Relaxed surfaces of TiCu2Te4 (P-3m1)

Miller indices refer to the conventional cell with roughly a = 3.9 Å, c = 13.1 Å. A slab's termination, or an adsorbate's site, needn't be the most stable one. Unless it was free, the lattice is the bulk crystal's, which may come from another functional.

A (0001) slab (2 Cu, 4 Te and 1 Ti atoms), relaxed in r2SCAN+D4 with the first 3 atoms held:
7
Lattice="3.8312 0 0 -1.9156 3.3179 0 0 0 25.3506" pbc="T T F"
Cu 1.916 1.106 9.954
Te 0 2.212 11.253
Te 1.916 1.106 14.642
Te 1.916 1.106 7.344
Cu 0 2.212 8.652
Ti 0 0 16.319
Te 0 2.212 18.011

A (1 0 -1 11) slab (18 Cu, 36 Te and 9 Ti atoms), relaxed in r2SCAN+D4:
63
Lattice="3.8312 0 0 1.9156 39.1042 0 0 0 28.1588" pbc="T T F"
Te 1.916 20.479 7.407
Te 3.831 2.912 8.099
Cu 3.831 21.625 8.539
Te 3.831 38.235 8.633
Te 3.831 17.185 8.684
Cu 1.916 18.818 9.392
Ti 1.916 1.648 9.46
Te 1.916 35.19 9.837
Te 1.916 14.066 9.965
Cu 1.916 21.339 9.998
Cu 3.831 15.613 10.715
Ti 1.916 37.836 10.677
Te 3.831 22.743 10.854
Cu 3.831 18.167 11.041
Te 3.831 32.136 10.988
Te 3.831 10.963 11.228
Te 3.831 1.37 11.479
Ti 3.831 34.794 11.808
Te 1.916 19.639 11.899
Cu 1.916 12.494 12.008
Te 1.916 29.093 12.116
Cu 1.916 15.04 12.365
Te 1.916 7.859 12.477
Te 3.831 37.42 12.628
Ti 1.916 31.746 12.959
Te 3.831 16.625 13.095
Te 3.831 26.029 13.236
Cu 3.831 9.383 13.269
Cu 3.831 11.937 13.638
Te 3.831 4.735 13.75
Te 1.916 34.365 13.777
Ti 3.831 28.661 14.079
Te 1.916 13.482 14.409
Te 1.916 22.957 14.382
Cu 1.916 6.281 14.521
Cu 1.916 8.834 14.889
Te 3.831 31.293 14.923
Te 1.916 1.593 15.064
Ti 1.916 25.576 15.2
Te 3.831 19.902 15.531
Te 3.831 10.359 15.681
Cu 3.831 3.178 15.794
Te 1.916 28.229 16.043
Cu 3.831 5.724 16.151
Te 1.916 37.683 16.26
Ti 3.831 22.528 16.351
Te 1.916 16.848 16.68
Te 1.916 7.255 16.931
Cu 1.916 0.051 17.118
Te 3.831 25.186 17.171
Te 3.831 34.579 17.305
Cu 1.916 2.605 17.444
Ti 1.916 19.486 17.481
Te 3.831 4.151 18.194
Cu 1.916 35.983 18.161
Te 1.916 22.132 18.322
Ti 3.831 16.57 18.699
Cu 1.916 38.504 18.767
Te 1.916 1.033 19.475
Te 3.831 19.087 19.526
Cu 3.831 35.697 19.62
Te 1.916 15.306 20.06
Te 1.916 36.843 20.751

A (10-19) slab (16 Cu, 32 Te and 8 Ti atoms), relaxed in r2SCAN+D4:
56
Lattice="3.8312 0 0 1.9156 32.9969 0 0 0 28.5627" pbc="T T F"
Te 3.831 18.277 7.551
Te 3.831 3.833 7.992
Cu 1.916 19.508 8.59
Te 1.916 0.111 8.824
Te 1.916 15.104 9.074
Ti 1.916 2.685 9.453
Cu 3.831 16.785 9.66
Cu 3.831 19.348 10.068
Te 1.916 30.168 10.25
Te 3.831 12.107 10.574
Te 1.916 20.822 10.799
Ti 1.916 32.868 10.892
Cu 1.916 13.694 11.22
Cu 1.916 16.265 11.35
Te 3.831 2.565 11.489
Te 3.831 27.211 11.616
Te 1.916 9.118 12.037
Te 3.831 17.797 12.092
Ti 3.831 29.916 12.246
Cu 3.831 10.684 12.726
Cu 3.831 13.252 12.903
Te 3.831 32.597 12.867
Te 1.916 24.26 12.961
Te 3.831 6.079 13.512
Te 1.916 14.888 13.514
Ti 1.916 26.958 13.614
Cu 1.916 7.671 14.18
Te 1.916 29.635 14.239
Te 3.831 21.282 14.323
Cu 1.916 10.249 14.382
Ti 3.831 23.959 14.948
Te 1.916 3.032 15.049
Te 3.831 11.841 15.051
Te 3.831 26.657 15.601
Cu 3.831 4.668 15.66
Te 1.916 18.32 15.696
Cu 3.831 7.236 15.837
Ti 1.916 21.001 16.317
Te 3.831 0.123 16.47
Te 1.916 8.802 16.525
Te 1.916 23.706 16.947
Te 3.831 15.355 17.074
Cu 1.916 1.655 17.213
Cu 1.916 4.226 17.343
Ti 3.831 18.049 17.67
Te 3.831 30.095 17.763
Te 3.831 5.813 17.989
Te 3.831 20.749 18.313
Cu 1.916 31.568 18.495
Cu 3.831 1.135 18.903
Ti 1.916 15.234 19.11
Te 1.916 2.816 19.488
Te 1.916 17.808 19.739
Cu 3.831 31.408 19.972
Te 3.831 14.087 20.57
Te 1.916 32.64 21.012
